Relaxed structures from a DFT study of one CH4 molecule in amorphous silicon oxycarbide with 9% C and no H (modelled as Si42C10O64)

They can include metastable forms, forms that only their symmetry keeps from distorting, and reference structures, such as a clean host or a free molecule. Many lattices were held, and may come from another functional. Learned potentials proposed many of the starting structures, and made any amorphous part.

A cell of the film with one added CH4 (11 C, 4 H, 64 O and 42 Si atoms), relaxed in r2SCAN+rVV10:
121
Lattice="12.1767 0.158 0.2167 0.1586 11.6059 -0.4266 0.2166 -0.4225 12.1184" pbc="T T T"
Si 0.82 10.417 -0.292
Si 2.384 4.01 0.117
O 7.193 9.472 0.166
Si 4.483 5.976 0.265
C 3.725 2.756 0.548
C 4.908 7.8 0.513
Si 3.115 8.552 0.634
Si 11.941 4.792 0.826
Si 5.458 3.25 0.916
O 3.478 0.104 1.015
O 6.451 1.936 1.04
O 10.758 5.859 1.008
C 11.398 3.011 1.119
C 1.698 7.405 1.102
Si 9.451 2.831 1.209
O 0.537 10.051 1.261
C 8.344 4.464 1.377
Si 7.725 9.849 1.62
C 1.297 4.491 1.673
O 7.581 11.413 1.674
Si 3.157 1.5 1.778
O 3.812 5.706 1.813
O 3.161 9.594 1.878
Si 9.555 5.624 2.012
Si 0.58 8.602 1.979
O 9.273 9.63 2.01
O 1.591 1.701 2.183
O 11.301 8.091 2.23
Si 7.298 1.358 2.336
Si 2.234 6.01 2.268
Si 5.751 7.71 2.289
Si 0.528 2.924 2.38
O 5.715 3.841 2.438
O 8.946 7.045 2.41
O 8.785 2.011 2.474
O 6.404 6.268 2.568
O 6.911 8.817 2.554
Si 7.012 4.762 2.71
Si 9.827 8.346 2.784
O 5.252 10.813 2.974
O 3.947 1.533 3.195
Si 4.077 9.71 3.187
O 10.21 4.88 3.313
O 4.65 8.198 3.405
O 0.963 8.815 3.542
O 6.502 1.467 3.76
O 2.031 6.487 3.845
Si 5.093 0.725 4.008
O 12.221 3.056 4.154
O 7.722 4.522 4.161
O 9.798 8.417 4.393
O 3.174 10.284 4.366
Si 9.283 4.588 4.628
Si 1.147 7.647 4.651
O 9.836 3.206 5.272
O 11.908 7.106 5.254
O 9.531 5.908 5.53
Si 10.316 7.339 5.487
Si 3.49 11.373 5.527
O 4.714 0.544 5.588
Si 11.427 2.949 5.573
O 2.163 0.877 5.947
O 1.722 8.397 5.987
O 11.769 1.555 6.345
O 11.806 4.115 6.643
O 9.971 7.997 6.901
O 3.359 10.429 6.853
O 0.822 10.869 6.929
Si 0.889 0.846 6.954
Si 1.918 9.64 7.043
H 7.667 11.074 7.844
Si 11.158 4.51 8.088
O 1.343 1.8 8.191
O 9.603 4 8.231
O 11.309 6.115 8.197
H 6.012 10.495 8.186
H 6.144 0.613 8.266
Si 10.349 7.401 8.343
C 6.711 11.323 8.308
O 1.87 9.023 8.529
O 2.371 4.317 8.792
O 7.062 3.315 9.114
O 9.043 6.867 9.148
O 11.051 8.669 9.051
Si 1.34 3.088 9.213
O 4.974 4.895 9.156
O 3.374 6.94 9.208
Si 8.677 3.242 9.332
O 12.001 3.82 9.276
O 9.168 1.694 9.433
Si 3.448 5.316 9.531
H 6.703 -0.101 9.801
Si 2.329 8.098 9.756
O 4.666 2.437 9.95
Si 5.72 3.694 9.968
O 9.898 10.915 10.062
O 6.891 7.829 10.21
O 1.16 7.139 10.386
Si 10.583 9.473 10.371
Si 8.429 7.384 10.548
O 3.626 0.115 10.576
Si 9.907 0.911 10.642
O 11.491 1.276 10.649
O 8.876 3.954 10.774
Si 3.571 1.699 10.914
C 1.825 2.434 10.903
O 5.315 9.79 11.01
O 9.507 8.49 11.076
O 11.898 9.685 11.249
C 2.677 9.178 11.267
Si 3.911 10.541 11.256
O 0.527 4.909 11.353
C 3.195 5.173 11.358
Si 6.13 8.485 11.49
Si 0.383 1.438 11.623
Si 1.59 6.131 11.59
O 8.248 6.254 11.701
C 6.074 4.233 11.781
Si 7.922 4.665 11.897
O 9.296 1.459 12.045
O 0.978 -0.007 12.096

A cell of the film with one added CH4 (11 C, 4 H, 64 O and 42 Si atoms), relaxed in r2SCAN+rVV10:
121
Lattice="12.1767 0.158 0.2167 0.1586 11.6059 -0.4266 0.2166 -0.4225 12.1184" pbc="T T T"
Si 0.935 10.379 -0.243
O 0.875 0.378 0.025
Si 2.499 3.974 0.167
O 7.3 9.454 0.213
Si 4.598 5.941 0.314
C 3.841 2.718 0.596
C 5.024 7.765 0.563
Si 3.231 8.516 0.684
Si 12.057 4.755 0.879
Si 5.573 3.213 0.966
O 3.599 0.065 1.058
O 6.568 1.901 1.096
O 10.872 5.82 1.061
C 11.514 2.973 1.173
C 1.814 7.368 1.152
Si 9.568 2.794 1.267
O 0.653 10.015 1.311
C 8.457 4.426 1.431
C 1.413 4.454 1.725
Si 7.839 9.815 1.668
O 7.702 11.378 1.738
Si 3.273 1.459 1.823
O 3.929 5.672 1.863
O 3.279 9.56 1.925
Si 0.695 8.565 2.029
Si 9.668 5.585 2.065
O 9.388 9.589 2.053
O 1.708 1.662 2.23
Si 2.35 5.973 2.319
Si 5.865 7.673 2.34
O 11.416 8.053 2.277
Si 7.414 1.324 2.393
Si 0.646 2.886 2.433
O 8.902 1.975 2.532
O 5.827 3.806 2.488
O 9.06 7.006 2.463
O 6.517 6.232 2.626
O 7.027 8.779 2.599
Si 7.124 4.726 2.765
Si 9.942 8.308 2.831
O 5.371 10.778 3.029
O 4.062 1.493 3.239
Si 4.192 9.677 3.235
O 10.323 4.841 3.366
O 4.765 8.165 3.455
O 1.075 8.779 3.592
O 6.615 1.436 3.816
O 2.144 6.454 3.893
O 0.163 2.86 3.99
Si 5.207 0.691 4.061
O 7.834 4.484 4.216
O 9.914 8.379 4.441
O 3.285 10.252 4.411
H 4.204 4.007 4.581
Si 9.396 4.551 4.681
Si 1.261 7.612 4.701
O 9.951 3.17 5.325
O 12.023 7.07 5.307
Si 10.43 7.302 5.537
O 4.825 0.51 5.64
Si 11.543 2.912 5.625
C 3.918 4.184 5.62
O 9.645 5.871 5.581
Si 3.6 11.339 5.574
H 2.836 4.071 5.725
H 4.208 5.198 5.908
O 2.273 0.842 5.996
O 1.837 8.361 6.036
H 4.423 3.463 6.267
O 11.881 1.518 6.398
O 11.923 4.078 6.695
O 3.473 10.393 6.899
Si 1.002 0.809 7.005
O 10.082 7.96 6.952
O 0.936 10.831 6.979
Si 2.033 9.604 7.092
Si 11.272 4.471 8.141
O 1.457 1.761 8.244
O 11.421 6.077 8.247
O 9.72 3.955 8.285
Si 10.461 7.363 8.393
O 1.984 8.987 8.578
O 2.483 4.277 8.844
O 11.161 8.631 9.103
O 7.176 3.281 9.163
O 5.088 4.857 9.204
O 9.158 6.827 9.2
Si 1.454 3.049 9.265
O 12.115 3.782 9.329
O 3.486 6.901 9.252
Si 8.79 3.201 9.386
O 9.267 1.649 9.494
Si 3.56 5.278 9.578
Si 2.443 8.06 9.803
O 4.782 2.399 9.999
Si 5.834 3.658 10.017
O 10.009 10.876 10.121
O 7.008 7.785 10.265
O 1.274 7.101 10.435
Si 10.696 9.433 10.425
O 3.738 0.079 10.62
Si 8.546 7.341 10.601
Si 10.018 0.871 10.7
O 11.601 1.241 10.702
O 8.99 3.915 10.828
Si 3.684 1.663 10.963
C 1.939 2.397 10.954
O 5.429 9.751 11.037
O 9.621 8.449 11.132
C 2.792 9.14 11.315
O 12.013 9.646 11.3
Si 4.027 10.502 11.297
O 0.642 4.873 11.406
C 3.31 5.137 11.407
Si 6.244 8.452 11.537
Si 1.706 6.094 11.64
Si 0.496 1.401 11.675
C 6.188 4.196 11.831
O 8.366 6.214 11.757
Si 8.037 4.625 11.951
O 9.412 1.42 12.104

A cell of the film with one added CH4 (11 C, 4 H, 64 O and 42 Si atoms), relaxed in r2SCAN+rVV10:
121
Lattice="12.1767 0.158 0.2167 0.1586 11.6059 -0.4266 0.2166 -0.4225 12.1184" pbc="T T T"
Si 0.735 10.562 -0.247
O 0.673 0.561 0.02
Si 2.297 4.156 0.164
O 7.104 9.629 0.215
Si 4.397 6.124 0.31
C 3.638 2.901 0.594
C 4.823 7.948 0.559
Si 3.03 8.699 0.68
Si 11.855 4.937 0.873
Si 5.37 3.397 0.963
O 3.396 0.248 1.058
O 6.367 2.086 1.09
O 10.669 6.002 1.051
C 1.612 7.551 1.148
C 11.311 3.156 1.166
Si 9.365 2.976 1.26
O 0.453 10.199 1.307
C 8.255 4.607 1.425
C 1.21 4.637 1.721
Si 7.638 10 1.669
O 7.496 11.563 1.73
Si 3.07 1.644 1.823
O 3.726 5.854 1.858
O 3.076 9.741 1.924
Si 0.493 8.748 2.023
Si 9.466 5.77 2.056
O 9.188 9.778 2.054
O 1.504 1.845 2.226
Si 2.148 6.156 2.314
Si 5.666 7.858 2.336
O 11.214 8.237 2.264
Si 7.211 1.509 2.388
Si 0.441 3.068 2.426
O 8.857 7.193 2.444
O 8.7 2.159 2.527
O 5.625 3.991 2.485
O 6.318 6.416 2.615
O 6.827 8.965 2.602
Si 6.924 4.91 2.757
Si 9.741 8.49 2.822
O 5.167 10.96 3.024
O 3.855 1.676 3.242
Si 3.99 9.858 3.232
O 10.121 5.032 3.361
O 4.564 8.346 3.451
O 0.871 8.958 3.588
O 6.407 1.625 3.807
O 1.947 6.633 3.89
Si 5.005 0.873 4.057
O 12.131 3.197 4.199
O 7.633 4.67 4.209
O 9.718 8.548 4.431
O 3.085 10.432 4.41
Si 9.194 4.735 4.675
Si 1.06 7.791 4.697
H 9.149 0.18 4.814
H 7.951 10.862 5.09
O 9.746 3.351 5.315
O 11.826 7.245 5.304
Si 10.232 7.478 5.532
O 4.623 0.692 5.637
Si 11.336 3.09 5.618
O 9.445 6.049 5.583
C 8.599 -0.039 5.733
Si 3.241 -0.086 5.998
O 2.07 1.022 5.991
O 1.634 8.543 6.032
H 9.433 11.118 6.035
H 8.181 0.888 6.129
O 11.677 1.698 6.391
O 11.716 4.256 6.688
O 9.885 8.145 6.943
O 3.269 10.577 6.898
Si 0.798 0.99 7
O 0.732 11.013 6.975
Si 1.831 9.786 7.088
Si 11.068 4.651 8.134
O 1.254 1.944 8.237
O 11.216 6.257 8.239
O 9.516 4.133 8.28
Si 10.259 7.546 8.386
O 1.783 9.169 8.575
O 2.284 4.461 8.837
O 10.962 8.812 9.097
O 6.973 3.46 9.16
O 4.886 5.038 9.202
O 8.953 7.013 9.19
Si 1.253 3.233 9.258
O 11.915 3.967 9.323
O 3.287 7.085 9.252
Si 8.587 3.38 9.382
O 9.064 1.827 9.488
Si 3.36 5.461 9.576
Si 2.243 8.244 9.801
O 4.58 2.578 9.996
Si 5.631 3.838 10.014
O 9.808 11.055 10.114
O 6.807 7.973 10.261
O 1.074 7.286 10.432
Si 10.497 9.613 10.42
O 3.537 0.261 10.62
Si 8.344 7.524 10.594
Si 9.816 1.051 10.694
O 11.399 1.422 10.695
O 8.789 4.092 10.823
C 1.737 2.58 10.949
Si 3.482 1.845 10.961
O 5.232 9.938 11.042
O 9.423 8.628 11.126
C 2.593 9.324 11.312
O 11.814 9.827 11.295
Si 3.827 10.686 11.298
O 0.441 5.056 11.4
C 3.108 5.319 11.404
Si 6.045 8.636 11.537
Si 1.504 6.277 11.636
Si 0.294 1.583 11.668
O 8.164 6.394 11.745
C 5.986 4.378 11.827
Si 7.834 4.806 11.944
O 9.21 1.599 12.099

A cell of the film with one added CH4 (11 C, 4 H, 64 O and 42 Si atoms), relaxed in r2SCAN+rVV10:
121
Lattice="11.4653 -0.0098 0.0348 -0.0104 11.7536 -0.1837 0.0364 -0.1831 11.8966" pbc="T T T"
Si 0.868 6.254 -0.078
O 1.074 7.863 -0.046
Si 8.127 8.584 0.102
Si 5.307 9.455 0.238
O 3.35 0.602 0.272
Si 2.552 3.947 0.32
O 0.192 10.313 0.408
O 9.257 5.409 0.513
Si 5.574 3.93 0.583
O 1.127 3.327 0.81
Si 8.714 3.942 0.939
C 9.792 8.243 0.94
O 3.914 9.22 1.086
C 6.912 9.488 1.198
Si 9.984 6.456 1.523
C 3.897 3.918 1.582
C 7.876 1.139 1.66
C 0.271 5.872 1.656
Si 3.134 0.196 1.838
C 7.028 4.064 1.769
O 4.12 6.77 1.924
Si 0.364 10.872 1.901
O 11.166 0.576 2.005
Si 0.166 3.95 1.986
Si 7.489 11.155 1.992
C 9.94 3.227 2.108
O 1.947 10.965 2.132
O 9.075 10.793 2.188
O 4.548 11.403 2.187
Si 9.79 1.358 2.353
Si 3.749 8.28 2.4
O 6.794 6.847 2.471
Si 9.632 9.295 2.504
O 2.84 1.542 2.635
Si 6.965 2.457 2.725
Si 3.894 5.388 2.74
Si 6.864 8.441 2.717
O 2.151 8.104 2.847
Si 3.909 2.676 3.019
O 9.351 6.198 3.013
O 11.138 9.767 2.98
Si 6.735 5.356 3.116
Si 1.23 6.713 3.108
O 5.431 2.107 3.173
O 0.836 3.545 3.43
O 8.384 8.707 3.409
C 5.236 8.945 3.526
Si 5.164 10.777 3.543
O 6.724 11.273 3.467
O 5.22 5.005 3.58
Si 9.438 3.129 3.93
O 9.895 1.544 4.03
C 2.487 5.669 3.962
O 7.813 2.888 4.063
O 0.04 6.777 4.257
O 3.26 3.152 4.46
Si 10.081 6.004 4.464
Si 1.887 4.043 4.559
O 7.424 5.42 4.589
O 10.03 4.381 4.784
O 4.174 11.219 4.754
O 4.593 6.968 5.106
Si 5.487 8.27 5.224
Si 3.082 6.594 5.445
O 9.334 6.731 5.686
O 6.952 7.777 5.696
Si 7.753 6.378 5.847
O 2.155 7.898 5.86
O 1.142 4.084 6.018
Si 4.139 10.645 6.275
O 4.972 9.262 6.372
O 3.388 5.762 6.817
O 2.674 10.293 6.87
O 7.51 5.591 7.222
Si 1.984 8.849 7.198
O 5.02 -0.045 7.257
Si 0.906 4.446 7.589
O 0.465 9.168 7.666
O 1.259 5.995 8.017
O 10.845 4.528 8.183
Si 2.829 6.363 8.224
O 2.833 7.987 8.345
O 1.924 3.488 8.431
O 10.307 7.288 8.495
Si 5.798 0.041 8.643
O 9.481 10.032 8.584
O 6.628 1.422 8.668
Si 10.664 8.866 8.697
O 4.588 3.071 8.831
Si 7.474 5.334 8.814
O 6.87 10.615 8.758
H 11.46 0.642 8.989
O 7.028 3.857 9.239
Si 10.44 5.801 9.188
Si 3.24 3.773 9.345
O 3.464 5.414 9.364
O 6.378 6.38 9.397
Si 6.012 2.659 9.518
O 8.899 5.5 9.543
Si 8.261 10.513 9.612
O 4.56 0.199 9.704
C 0.189 0.986 9.977
H 1.264 1.079 10.133
H 11.174 1.944 10.174
O 11.092 8.96 10.234
O 11.371 5.771 10.561
O 8.258 9.261 10.635
O 8.3 0.149 10.727
H 11.255 0.248 10.72
O 3.037 3.096 10.81
Si 6.092 6.58 10.976
O 5.246 7.968 11.132
Si 4.769 0.458 11.293
C 5.917 2.048 11.358
O 8.635 2.748 11.537
O 5.443 10.757 11.481
O 5.555 5.134 11.554
Si 7.731 1.38 11.708
O 2.316 5.312 11.739
O 7.503 6.956 11.681
Si 11.303 8.677 11.783
